Relaxed structures from a DFT study of these cases:
- a 2-atom Ni cluster on bare β-Si3N4(0001)
- a single Ni adatom on bare β-Si3N4(0001)
- a 3-atom Ni cluster on bare β-Si3N4(0001)
- a 4-atom Ni cluster on bare β-Si3N4(0001)
- a 5-atom Ni cluster on bare β-Si3N4(0001)
- a 6-atom Ni cluster on bare β-Si3N4(0001)

They can include metastable forms and reference structures, such as a clean host or a free molecule. Learned potentials proposed many of the starting structures, and made any amorphous part.

A slab (H18N60Ni2Si45), relaxed in PBEsol with the first 60 atoms held:
125
Lattice="13.1581 0 0 -6.5791 11.3953 0 0 0 25.8" pbc="T T F"
H 10.907 0.976 2
H 6.859 1.36 2
H 1.971 1.461 2
H 4.328 4.775 2
H 0.28 5.159 2
H 8.55 5.26 2
H -2.251 8.573 2
H 6.859 8.957 2
H 1.971 9.058 2
H 4.547 1.866 2.36
H -0.658 2.726 2.36
H 9.269 3.005 2.36
H -2.032 5.664 2.36
H 5.922 6.525 2.36
H 2.69 6.803 2.36
H 4.547 9.463 2.36
H -0.657 10.323 2.36
H -3.889 10.601 2.36
N 8.772 0 3.197
Si 10.487 0.212 3.197
Si 7.731 1.379 3.197
Si 1.52 2.207 3.197
N -0.204 2.392 3.197
N 4.609 2.426 3.197
N 8.752 2.779 3.197
N 2.193 3.798 3.197
Si 3.908 4.011 3.197
Si 1.152 5.177 3.197
Si 8.099 6.006 3.197
N -1.97 6.225 3.197
N 6.376 6.19 3.197
N 2.173 6.577 3.197
N -4.386 7.597 3.197
Si -2.672 7.809 3.197
Si 7.731 8.975 3.197
Si 1.52 9.804 3.197
N -0.204 9.989 3.197
N 4.609 10.023 3.197
N -4.406 10.375 3.197
N 4.386 0 4.649
N 10.985 1.02 4.649
N 1.97 1.372 4.649
N 6.782 1.406 4.649
Si 5.059 1.591 4.649
Si -1.152 2.42 4.649
Si 9.251 3.586 4.649
N -2.193 3.798 4.649
N 4.406 4.818 4.649
N 0.203 5.205 4.649
N 8.549 5.171 4.649
Si -1.52 5.39 4.649
Si 5.427 6.218 4.649
Si 2.672 7.384 4.649
N 4.386 7.597 4.649
N -2.173 8.617 4.649
N 1.97 8.969 4.649
N 6.782 9.003 4.649
Si 5.059 9.188 4.649
Si -1.152 10.017 4.649
Si -3.908 11.183 4.649
N 8.766 -0.001 6.131
Si 10.496 0.192 6.096
Si 7.738 1.403 6.086
Si 1.504 2.223 6.091
N -0.219 2.404 6.103
N 4.667 2.41 6.134
N 8.718 2.832 6.12
N 2.208 3.806 6.131
Si 3.939 3.986 6.091
Si 1.163 5.197 6.081
Si 8.059 5.999 6.084
N 6.331 6.138 6.131
N -1.902 6.24 6.115
N 2.153 6.619 6.12
N -4.366 7.576 6.114
Si -2.649 7.797 6.084
Si 7.761 8.968 6.071
Si 1.501 9.796 6.087
N -0.229 9.943 6.122
N 4.646 10.013 6.121
N -4.413 10.396 6.111
N 10.919 1.07 7.511
N 1.974 1.418 7.548
Si -1.232 2.471 7.535
N 0.208 5.076 7.547
N 6.816 8.807 7.49
N 6.839 1.318 7.585
Si 9.215 3.617 7.647
N 10.922 3.849 7.556
N 4.312 4.817 7.584
N 8.573 5.247 7.575
Si -1.513 5.412 7.637
N 4.379 7.606 7.649
N -2.28 8.666 7.573
N 2.077 9.029 7.56
Si 5.119 9.174 7.609
Si -3.919 11.208 7.603
N -2.2 11.388 7.63
Si 5.096 1.578 7.674
Si 5.401 6.2 7.675
Si 2.664 7.373 7.657
Si -1.141 10.015 7.656
Si 8.051 1.411 8.8
Si 3.805 3.725 8.808
Si 1.366 5.162 8.794
Si 7.894 6.185 8.822
Si -2.76 7.582 8.793
Si 1.422 10.007 8.786
Si 7.746 9.043 8.916
Si 10.734 0.219 9.03
Si 1.319 2.094 8.996
N -0.33 2.518 9.026
N 2.18 6.532 9.042
N -0.171 10.029 9.04
N 5.013 10.156 9.017
N -4.598 10.492 9.005
N 4.626 2.369 9.084
N 8.801 2.814 9.072
N -1.963 6.209 9.056
N 6.31 6.195 9.101
N 2.131 3.686 9.298
N 8.74 7.632 9.311
N 2.353 11.379 9.281
Ni 6.757 11.007 9.514
Ni 12.155 1.413 10.256

A slab (H18N60Ni2Si45), relaxed in rev-vdW-DF2 with the first 60 atoms held:
125
Lattice="13.1581 0 0 -6.5791 11.3953 0 0 0 25.8" pbc="T T F"
H 10.907 0.976 2
H 6.859 1.36 2
H 1.971 1.461 2
H 4.328 4.775 2
H 0.28 5.159 2
H 8.55 5.26 2
H -2.251 8.573 2
H 6.859 8.957 2
H 1.971 9.058 2
H 4.547 1.866 2.36
H -0.658 2.726 2.36
H 9.269 3.005 2.36
H -2.032 5.664 2.36
H 5.922 6.525 2.36
H 2.69 6.803 2.36
H 4.547 9.463 2.36
H -0.657 10.323 2.36
H -3.889 10.601 2.36
N 8.772 0 3.197
Si 10.487 0.212 3.197
Si 7.731 1.379 3.197
Si 1.52 2.207 3.197
N -0.204 2.392 3.197
N 4.609 2.426 3.197
N 8.752 2.779 3.197
N 2.193 3.798 3.197
Si 3.908 4.011 3.197
Si 1.152 5.177 3.197
Si 8.099 6.006 3.197
N -1.97 6.225 3.197
N 6.376 6.19 3.197
N 2.173 6.577 3.197
N -4.386 7.597 3.197
Si -2.672 7.809 3.197
Si 7.731 8.975 3.197
Si 1.52 9.804 3.197
N -0.204 9.989 3.197
N 4.609 10.023 3.197
N -4.406 10.375 3.197
N 4.386 0 4.649
N 10.985 1.02 4.649
N 1.97 1.372 4.649
N 6.782 1.406 4.649
Si 5.059 1.591 4.649
Si -1.152 2.42 4.649
Si 9.251 3.586 4.649
N -2.193 3.798 4.649
N 4.406 4.818 4.649
N 0.203 5.205 4.649
N 8.549 5.171 4.649
Si -1.52 5.39 4.649
Si 5.427 6.218 4.649
Si 2.672 7.384 4.649
N 4.386 7.597 4.649
N -2.173 8.617 4.649
N 1.97 8.969 4.649
N 6.782 9.003 4.649
Si 5.059 9.188 4.649
Si -1.152 10.017 4.649
Si -3.908 11.183 4.649
N 8.767 0 6.129
Si 10.499 0.192 6.102
Si 7.739 1.403 6.092
Si 1.503 2.219 6.099
N -0.222 2.4 6.109
N 4.667 2.409 6.139
N 8.72 2.833 6.126
N 2.207 3.804 6.131
Si 3.939 3.986 6.096
Si 1.164 5.198 6.087
Si 8.058 5.999 6.09
N 6.33 6.139 6.136
N -1.903 6.237 6.122
N 2.153 6.622 6.128
N -4.369 7.578 6.113
Si -2.65 7.796 6.089
Si 7.757 8.972 6.079
Si 1.5 9.797 6.092
N -0.231 9.942 6.129
N 4.649 10.012 6.127
N -4.413 10.4 6.117
N 10.918 1.063 7.527
Si -1.23 2.464 7.547
N 6.82 8.818 7.51
N 6.841 1.322 7.595
N 1.969 1.419 7.564
N 10.925 3.846 7.565
N 4.312 4.813 7.595
N 0.216 5.081 7.561
N 8.571 5.248 7.584
Si -1.507 5.409 7.647
N -2.279 8.655 7.585
N 2.071 9.036 7.574
Si 5.119 9.176 7.623
Si -3.92 11.211 7.615
N -2.199 11.388 7.636
Si 5.099 1.578 7.682
Si 9.216 3.621 7.656
Si 5.399 6.197 7.684
Si 2.661 7.382 7.668
N 4.379 7.606 7.657
Si -1.147 10.008 7.668
Si 8.028 1.423 8.837
Si 3.819 3.737 8.843
Si 1.355 5.176 8.829
Si -2.744 7.587 8.83
Si 1.415 9.992 8.822
Si 7.898 6.163 8.856
Si 7.752 9.04 8.941
Si 1.33 2.089 9.029
N -0.325 2.504 9.041
N 4.991 10.152 9.038
N -4.578 10.481 9.023
Si 10.717 0.217 9.05
N 4.63 2.369 9.098
N 8.798 2.821 9.087
N -1.958 6.201 9.073
N 6.309 6.193 9.114
N 2.178 6.546 9.061
N -0.182 10.022 9.06
N 2.136 3.697 9.314
N 8.745 7.622 9.326
N 2.334 11.383 9.299
Ni 6.763 11.021 9.564
Ni 12.107 1.443 10.304

A slab (H18N60Ni3Si45, net moment 2 μB), relaxed in r2SCAN+rVV10 with the first 60 atoms held:
126
Lattice="13.1581 0 0 -6.5791 11.3953 0 0 0 25.8" pbc="T T F"
H 10.907 0.976 2
H 6.859 1.36 2
H 1.971 1.461 2
H 4.328 4.775 2
H 0.28 5.159 2
H 8.55 5.26 2
H -2.251 8.573 2
H 6.859 8.957 2
H 1.971 9.058 2
H 4.547 1.866 2.36
H -0.658 2.726 2.36
H 9.269 3.005 2.36
H -2.032 5.664 2.36
H 5.922 6.525 2.36
H 2.69 6.803 2.36
H 4.547 9.463 2.36
H -0.657 10.323 2.36
H -3.889 10.601 2.36
N 8.772 0 3.197
Si 10.487 0.212 3.197
Si 7.731 1.379 3.197
Si 1.52 2.207 3.197
N -0.204 2.392 3.197
N 4.609 2.426 3.197
N 8.752 2.779 3.197
N 2.193 3.798 3.197
Si 3.908 4.011 3.197
Si 1.152 5.177 3.197
Si 8.099 6.006 3.197
N -1.97 6.225 3.197
N 6.376 6.19 3.197
N 2.173 6.577 3.197
N -4.386 7.597 3.197
Si -2.672 7.809 3.197
Si 7.731 8.975 3.197
Si 1.52 9.804 3.197
N -0.204 9.989 3.197
N 4.609 10.023 3.197
N -4.406 10.375 3.197
N 4.386 0 4.649
N 10.985 1.02 4.649
N 1.97 1.372 4.649
N 6.782 1.406 4.649
Si 5.059 1.591 4.649
Si -1.152 2.42 4.649
Si 9.251 3.586 4.649
N -2.193 3.798 4.649
N 4.406 4.818 4.649
N 0.203 5.205 4.649
N 8.549 5.171 4.649
Si -1.52 5.39 4.649
Si 5.427 6.218 4.649
Si 2.672 7.384 4.649
N 4.386 7.597 4.649
N -2.173 8.617 4.649
N 1.97 8.969 4.649
N 6.782 9.003 4.649
Si 5.059 9.188 4.649
Si -1.152 10.017 4.649
Si -3.908 11.183 4.649
Si 10.501 0.196 6.075
Si 7.748 1.401 6.089
Si 1.501 2.207 6.073
N -0.22 2.343 6.106
N 4.622 2.41 6.105
N 8.765 2.798 6.1
N 2.184 3.804 6.117
Si 3.91 3.988 6.088
Si 1.169 5.213 6.077
Si 8.073 5.998 6.106
N -1.912 6.216 6.118
N 6.352 6.186 6.103
N 2.155 6.633 6.12
N -4.381 7.592 6.131
Si -2.653 7.777 6.077
Si 7.738 8.988 6.077
Si 1.482 9.805 6.076
N -0.241 9.949 6.12
N 4.656 10.026 6.108
N -4.436 10.414 6.11
N 2.191 11.392 6.127
N 10.901 1.056 7.544
N 2.063 1.444 7.546
N 6.801 1.395 7.539
N 4.354 4.819 7.525
Si 5.063 1.538 7.563
Si -1.133 2.404 7.632
Si 9.317 3.611 7.558
N -2.141 3.805 7.559
N 0.268 5.151 7.567
N 8.564 5.186 7.553
Si -1.465 5.385 7.641
Si 5.36 6.238 7.553
Si 2.646 7.436 7.648
N 4.361 7.628 7.583
N -2.254 8.593 7.568
N 6.793 8.892 7.551
N 1.985 9.055 7.565
Si 5.065 9.205 7.636
Si -1.187 9.977 7.643
Si -3.927 11.187 7.632
N -2.207 11.365 7.57
Si 10.38 0.016 8.78
Si 1.409 2.414 8.778
Si 1.437 5.258 8.802
Si -2.762 7.529 8.8
Si 7.962 8.992 8.777
Si 1.312 10.011 8.802
Si 7.734 1.547 8.998
N 4.604 2.344 9.02
N -0.178 2.414 9.016
N 8.893 2.765 8.983
Si 4.074 3.975 9.021
N 6.308 6.129 8.971
N -1.966 6.158 9.05
N 4.583 10.031 9.019
N -4.402 10.365 9.018
Si 7.996 5.885 9.065
N 2.2 6.642 9.058
N -0.272 10.02 9.055
N 8.718 0.06 9.271
N 2.284 3.822 9.271
N 8.732 7.529 9.269
Ni 6.035 4.679 10.05
Ni 5.971 2.364 10.235
Ni 8.296 3.936 10.293

A slab (H18N60Ni3Si45, net moment 4 μB), relaxed in r2SCAN+rVV10 with the first 60 atoms held:
126
Lattice="13.1581 0 0 -6.5791 11.3953 0 0 0 25.8" pbc="T T F"
H 10.907 0.976 2
H 6.859 1.36 2
H 1.971 1.461 2
H 4.328 4.775 2
H 0.28 5.159 2
H 8.55 5.26 2
H -2.251 8.573 2
H 6.859 8.957 2
H 1.971 9.058 2
H 4.547 1.866 2.36
H -0.658 2.726 2.36
H 9.269 3.005 2.36
H -2.032 5.664 2.36
H 5.922 6.525 2.36
H 2.69 6.803 2.36
H 4.547 9.463 2.36
H -0.657 10.323 2.36
H -3.889 10.601 2.36
N 8.772 0 3.197
Si 10.487 0.212 3.197
Si 7.731 1.379 3.197
Si 1.52 2.207 3.197
N -0.204 2.392 3.197
N 4.609 2.426 3.197
N 8.752 2.779 3.197
N 2.193 3.798 3.197
Si 3.908 4.011 3.197
Si 1.152 5.177 3.197
Si 8.099 6.006 3.197
N -1.97 6.225 3.197
N 6.376 6.19 3.197
N 2.173 6.577 3.197
N -4.386 7.597 3.197
Si -2.672 7.809 3.197
Si 7.731 8.975 3.197
Si 1.52 9.804 3.197
N -0.204 9.989 3.197
N 4.609 10.023 3.197
N -4.406 10.375 3.197
N 4.386 0 4.649
N 10.985 1.02 4.649
N 1.97 1.372 4.649
N 6.782 1.406 4.649
Si 5.059 1.591 4.649
Si -1.152 2.42 4.649
Si 9.251 3.586 4.649
N -2.193 3.798 4.649
N 4.406 4.818 4.649
N 0.203 5.205 4.649
N 8.549 5.171 4.649
Si -1.52 5.39 4.649
Si 5.427 6.218 4.649
Si 2.672 7.384 4.649
N 4.386 7.597 4.649
N -2.173 8.617 4.649
N 1.97 8.969 4.649
N 6.782 9.003 4.649
Si 5.059 9.188 4.649
Si -1.152 10.017 4.649
Si -3.908 11.183 4.649
N 8.764 0.001 6.118
Si 10.488 0.187 6.081
Si 7.748 1.411 6.074
Si 1.497 2.201 6.106
N -0.225 2.387 6.102
N 4.666 2.419 6.117
N 8.734 2.832 6.118
N 2.201 3.793 6.127
Si 3.927 3.98 6.078
Si 1.162 5.187 6.075
Si 8.059 6.008 6.076
N -1.923 6.229 6.109
N 6.335 6.151 6.122
N 2.144 6.614 6.11
N 8.767 7.594 6.128
Si -2.661 7.794 6.076
Si 7.743 9.001 6.098
Si 1.498 9.8 6.075
N -0.222 9.941 6.107
N 4.625 10.007 6.106
N -4.393 10.394 6.098
N 10.928 1.03 7.514
Si -1.216 2.442 7.547
N 0.216 5.08 7.546
N -2.26 8.653 7.547
N 2.055 9.036 7.55
N 4.436 0.009 7.557
N 1.977 1.387 7.553
N 6.846 1.352 7.562
Si 5.114 1.589 7.64
Si 9.228 3.636 7.643
N 10.941 3.828 7.576
N 4.319 4.797 7.57
N 8.567 5.253 7.562
Si -1.507 5.403 7.632
Si 5.391 6.18 7.648
Si 2.65 7.383 7.636
N 4.371 7.572 7.585
N 6.803 8.989 7.556
Si 5.065 9.142 7.572
Si -1.138 10.003 7.631
Si -3.843 11.214 7.554
Si 8.002 1.467 8.802
Si 3.812 3.722 8.798
Si 1.382 5.17 8.777
Si 7.899 6.207 8.801
Si -2.761 7.599 8.779
Si 1.4 10.007 8.778
Si 10.62 0.182 8.988
N -0.292 2.334 8.986
N 4.634 2.369 9.048
N -1.971 6.225 9.022
N 2.173 6.547 9.014
Si 7.752 9.12 9.02
N -0.186 10.013 9.018
N 4.597 9.972 9.013
N -4.289 10.379 8.968
Si 1.406 2.043 9.079
N 8.789 2.839 9.057
N 6.315 6.219 9.055
N 8.848 0.03 9.269
N 2.147 3.705 9.271
N 8.741 7.64 9.27
Ni 12.473 1.008 10.169
Ni 5.976 9.982 10.254
Ni -5.157 11.384 10.279

A slab (H18N60Ni3Si45, net moment 2 μB), relaxed in r2SCAN+rVV10 with the first 60 atoms held:
126
Lattice="13.1581 0 0 -6.5791 11.3953 0 0 0 25.8" pbc="T T F"
H 10.907 0.976 2
H 6.859 1.36 2
H 1.971 1.461 2
H 4.328 4.775 2
H 0.28 5.159 2
H 8.55 5.26 2
H -2.251 8.573 2
H 6.859 8.957 2
H 1.971 9.058 2
H 4.547 1.866 2.36
H -0.658 2.726 2.36
H 9.269 3.005 2.36
H -2.032 5.664 2.36
H 5.922 6.525 2.36
H 2.69 6.803 2.36
H 4.547 9.463 2.36
H -0.657 10.323 2.36
H -3.889 10.601 2.36
N 8.772 0 3.197
Si 10.487 0.212 3.197
Si 7.731 1.379 3.197
Si 1.52 2.207 3.197
N -0.204 2.392 3.197
N 4.609 2.426 3.197
N 8.752 2.779 3.197
N 2.193 3.798 3.197
Si 3.908 4.011 3.197
Si 1.152 5.177 3.197
Si 8.099 6.006 3.197
N -1.97 6.225 3.197
N 6.376 6.19 3.197
N 2.173 6.577 3.197
N -4.386 7.597 3.197
Si -2.672 7.809 3.197
Si 7.731 8.975 3.197
Si 1.52 9.804 3.197
N -0.204 9.989 3.197
N 4.609 10.023 3.197
N -4.406 10.375 3.197
N 4.386 0 4.649
N 10.985 1.02 4.649
N 1.97 1.372 4.649
N 6.782 1.406 4.649
Si 5.059 1.591 4.649
Si -1.152 2.42 4.649
Si 9.251 3.586 4.649
N -2.193 3.798 4.649
N 4.406 4.818 4.649
N 0.203 5.205 4.649
N 8.549 5.171 4.649
Si -1.52 5.39 4.649
Si 5.427 6.218 4.649
Si 2.672 7.384 4.649
N 4.386 7.597 4.649
N -2.173 8.617 4.649
N 1.97 8.969 4.649
N 6.782 9.003 4.649
Si 5.059 9.188 4.649
Si -1.152 10.017 4.649
Si -3.908 11.183 4.649
N 8.775 0.019 6.119
Si 10.49 0.197 6.077
Si 7.738 1.41 6.078
Si 1.492 2.188 6.085
N -0.235 2.357 6.123
N 4.658 2.412 6.122
N 8.744 2.822 6.117
N 2.199 3.786 6.131
Si 3.93 3.971 6.074
Si 1.161 5.172 6.07
Si 8.079 6.007 6.078
N 6.35 6.15 6.112
N -1.931 6.208 6.116
N 2.163 6.577 6.086
N 8.771 7.592 6.129
Si -2.653 7.791 6.082
Si 7.755 9.016 6.093
Si 1.475 9.824 6.081
N -0.236 9.978 6.107
N 4.616 10.016 6.09
N -4.411 10.424 6.115
N 6.808 1.32 7.545
Si 2.633 7.429 7.526
N 4.365 7.577 7.542
N -2.24 8.64 7.535
N 2.003 9.016 7.49
N 6.785 8.979 7.512
Si 5.081 9.156 7.529
N 10.978 0.94 7.596
N 2.035 1.44 7.56
Si 5.078 1.552 7.648
N 10.966 3.789 7.6
N 4.349 4.825 7.562
N 0.26 5.17 7.567
N 8.539 5.215 7.575
Si -1.501 5.383 7.646
Si 5.408 6.206 7.596
N -2.196 11.379 7.628
Si -1.167 2.393 7.659
Si 9.241 3.596 7.653
Si -1.132 10.005 7.663
Si -3.919 11.168 7.676
Si 7.969 1.391 8.78
Si 1.352 2.369 8.799
Si 3.884 3.764 8.804
Si 1.392 5.309 8.819
Si 7.97 6.227 8.808
Si -2.704 7.611 8.791
Si 3.838 11.312 8.834
N 8.767 2.763 9.026
N -1.942 6.215 9.03
N 6.347 6.37 9.034
N 2.196 6.708 9.042
Si 7.71 9.092 9.033
Si 1.431 9.696 9.025
N -0.186 9.924 9.031
N -4.483 10.408 9.042
N -0.227 2.416 9.054
N 4.641 2.384 9.053
N 4.529 9.821 9.056
N 2.208 3.841 9.265
N -4.358 7.634 9.26
N 2.197 11.345 9.261
Ni 5.696 8.115 9.872
Ni 3.19 8.319 9.89
Ni 4.444 7.992 11.773

A slab (H18N60Ni3Si45), relaxed in PBEsol with the first 60 atoms held:
126
Lattice="13.1581 0 0 -6.5791 11.3953 0 0 0 25.8" pbc="T T F"
H 10.907 0.976 2
H 6.859 1.36 2
H 1.971 1.461 2
H 4.328 4.775 2
H 0.28 5.159 2
H 8.55 5.26 2
H -2.251 8.573 2
H 6.859 8.957 2
H 1.971 9.058 2
H 4.547 1.866 2.36
H -0.658 2.726 2.36
H 9.269 3.005 2.36
H -2.032 5.664 2.36
H 5.922 6.525 2.36
H 2.69 6.803 2.36
H 4.547 9.463 2.36
H -0.657 10.323 2.36
H -3.889 10.601 2.36
N 8.772 0 3.197
Si 10.487 0.212 3.197
Si 7.731 1.379 3.197
Si 1.52 2.207 3.197
N -0.204 2.392 3.197
N 4.609 2.426 3.197
N 8.752 2.779 3.197
N 2.193 3.798 3.197
Si 3.908 4.011 3.197
Si 1.152 5.177 3.197
Si 8.099 6.006 3.197
N -1.97 6.225 3.197
N 6.376 6.19 3.197
N 2.173 6.577 3.197
N -4.386 7.597 3.197
Si -2.672 7.809 3.197
Si 7.731 8.975 3.197
Si 1.52 9.804 3.197
N -0.204 9.989 3.197
N 4.609 10.023 3.197
N -4.406 10.375 3.197
N 4.386 0 4.649
N 10.985 1.02 4.649
N 1.97 1.372 4.649
N 6.782 1.406 4.649
Si 5.059 1.591 4.649
Si -1.152 2.42 4.649
Si 9.251 3.586 4.649
N -2.193 3.798 4.649
N 4.406 4.818 4.649
N 0.203 5.205 4.649
N 8.549 5.171 4.649
Si -1.52 5.39 4.649
Si 5.427 6.218 4.649
Si 2.672 7.384 4.649
N 4.386 7.597 4.649
N -2.173 8.617 4.649
N 1.97 8.969 4.649
N 6.782 9.003 4.649
Si 5.059 9.188 4.649
Si -1.152 10.017 4.649
Si -3.908 11.183 4.649
N 8.764 0.004 6.13
Si 10.491 0.195 6.096
Si 7.746 1.412 6.083
Si 1.501 2.208 6.101
N -0.224 2.38 6.111
N 4.669 2.42 6.124
N 8.734 2.836 6.128
N 2.2 3.802 6.136
Si 3.928 3.984 6.085
Si 1.155 5.191 6.085
Si 8.066 6 6.086
N 6.34 6.147 6.125
N -1.921 6.23 6.118
N 2.139 6.617 6.114
N 8.766 7.591 6.138
Si -2.664 7.797 6.083
Si 7.739 8.994 6.102
Si 1.504 9.8 6.082
N -0.222 9.937 6.114
N 4.62 10.009 6.111
N -4.398 10.394 6.108
N 10.92 1.028 7.543
N 2.021 1.408 7.536
N 4.433 0.008 7.58
N 6.839 1.341 7.572
Si -1.191 2.428 7.585
N -2.205 3.818 7.608
N 4.328 4.802 7.576
N 0.21 5.081 7.562
N 8.579 5.252 7.58
Si 2.651 7.373 7.644
N 4.37 7.562 7.577
N -2.285 8.678 7.553
N 2.068 9.034 7.558
N 6.792 8.989 7.55
Si 5.055 9.135 7.574
Si -1.132 10.005 7.643
Si -3.848 11.22 7.559
Si 5.108 1.595 7.653
Si 9.233 3.623 7.663
Si -1.518 5.408 7.651
Si 5.405 6.183 7.653
Si 8.006 1.451 8.813
Si 3.832 3.733 8.815
Si 1.391 5.171 8.788
Si 7.903 6.231 8.809
Si -2.788 7.618 8.788
Si 1.395 9.998 8.791
Si 10.613 0.172 9.043
N -0.232 2.334 9.019
N -1.997 6.236 9.041
N 2.185 6.553 9.042
N 4.569 9.922 9.047
N -0.198 9.996 9.046
N -4.333 10.421 9.021
Si 1.462 2.062 9.061
N 4.642 2.365 9.081
N 8.789 2.832 9.085
N 6.312 6.228 9.078
Si 7.675 9.149 9.053
N 8.838 0.012 9.303
N 2.17 3.715 9.302
N 8.717 7.683 9.296
Ni 12.587 0.782 9.909
Ni 5.923 9.899 10.245
Ni 1.603 0.128 10.273

A slab (H18N60Ni3Si45), relaxed in rev-vdW-DF2 with the first 60 atoms held:
126
Lattice="13.1581 0 0 -6.5791 11.3953 0 0 0 25.8" pbc="T T F"
H 10.907 0.976 2
H 6.859 1.36 2
H 1.971 1.461 2
H 4.328 4.775 2
H 0.28 5.159 2
H 8.55 5.26 2
H -2.251 8.573 2
H 6.859 8.957 2
H 1.971 9.058 2
H 4.547 1.866 2.36
H -0.658 2.726 2.36
H 9.269 3.005 2.36
H -2.032 5.664 2.36
H 5.922 6.525 2.36
H 2.69 6.803 2.36
H 4.547 9.463 2.36
H -0.657 10.323 2.36
H -3.889 10.601 2.36
N 8.772 0 3.197
Si 10.487 0.212 3.197
Si 7.731 1.379 3.197
Si 1.52 2.207 3.197
N -0.204 2.392 3.197
N 4.609 2.426 3.197
N 8.752 2.779 3.197
N 2.193 3.798 3.197
Si 3.908 4.011 3.197
Si 1.152 5.177 3.197
Si 8.099 6.006 3.197
N -1.97 6.225 3.197
N 6.376 6.19 3.197
N 2.173 6.577 3.197
N -4.386 7.597 3.197
Si -2.672 7.809 3.197
Si 7.731 8.975 3.197
Si 1.52 9.804 3.197
N -0.204 9.989 3.197
N 4.609 10.023 3.197
N -4.406 10.375 3.197
N 4.386 0 4.649
N 10.985 1.02 4.649
N 1.97 1.372 4.649
N 6.782 1.406 4.649
Si 5.059 1.591 4.649
Si -1.152 2.42 4.649
Si 9.251 3.586 4.649
N -2.193 3.798 4.649
N 4.406 4.818 4.649
N 0.203 5.205 4.649
N 8.549 5.171 4.649
Si -1.52 5.39 4.649
Si 5.427 6.218 4.649
Si 2.672 7.384 4.649
N 4.386 7.597 4.649
N -2.173 8.617 4.649
N 1.97 8.969 4.649
N 6.782 9.003 4.649
Si 5.059 9.188 4.649
Si -1.152 10.017 4.649
Si -3.908 11.183 4.649
N 8.765 0.007 6.129
Si 10.493 0.197 6.104
Si 7.744 1.414 6.09
Si 1.498 2.199 6.116
N -0.227 2.384 6.115
N 4.669 2.416 6.131
N 8.734 2.836 6.132
N 2.199 3.795 6.14
Si 3.928 3.982 6.09
Si 1.156 5.189 6.091
Si 8.065 6.002 6.09
N 6.338 6.149 6.131
N -1.921 6.227 6.123
N 2.141 6.618 6.122
N 8.77 7.593 6.139
Si -2.657 7.796 6.09
Si 7.743 8.996 6.1
Si 1.504 9.803 6.087
N -0.222 9.939 6.12
N 4.623 10.008 6.116
N -4.396 10.397 6.115
N 4.432 0.006 7.586
N 10.934 1.018 7.557
N 6.844 1.348 7.589
N 1.991 1.397 7.57
Si -1.2 2.429 7.585
N 10.947 3.822 7.607
N 4.327 4.797 7.588
N 0.215 5.092 7.574
N 8.571 5.253 7.588
N 4.373 7.565 7.585
N -2.269 8.661 7.567
N 2.069 9.043 7.567
N 6.799 8.989 7.556
Si 5.059 9.138 7.583
Si -3.854 11.211 7.584
Si 5.11 1.592 7.664
Si 9.227 3.627 7.671
Si -1.515 5.408 7.66
Si 5.401 6.178 7.662
Si 2.65 7.385 7.653
Si -1.13 10.001 7.654
Si 8.004 1.456 8.846
Si 3.833 3.745 8.847
Si 1.375 5.198 8.822
Si 7.9 6.199 8.847
Si -2.772 7.625 8.826
Si 1.411 9.996 8.824
N -0.258 2.343 9.028
Si 7.707 9.141 9.034
N -4.285 10.377 9.043
Si 10.657 0.19 9.078
Si 1.439 2.084 9.104
N 4.621 2.357 9.094
N 8.785 2.843 9.1
N -2 6.226 9.06
N 6.304 6.223 9.095
N 2.183 6.576 9.061
N 4.588 9.922 9.068
N -0.188 10.007 9.058
N 8.859 0.018 9.316
N 2.162 3.739 9.317
N 8.714 7.663 9.315
Ni 12.623 0.856 10.08
Ni 1.782 0.207 10.321
Ni 5.962 9.972 10.258
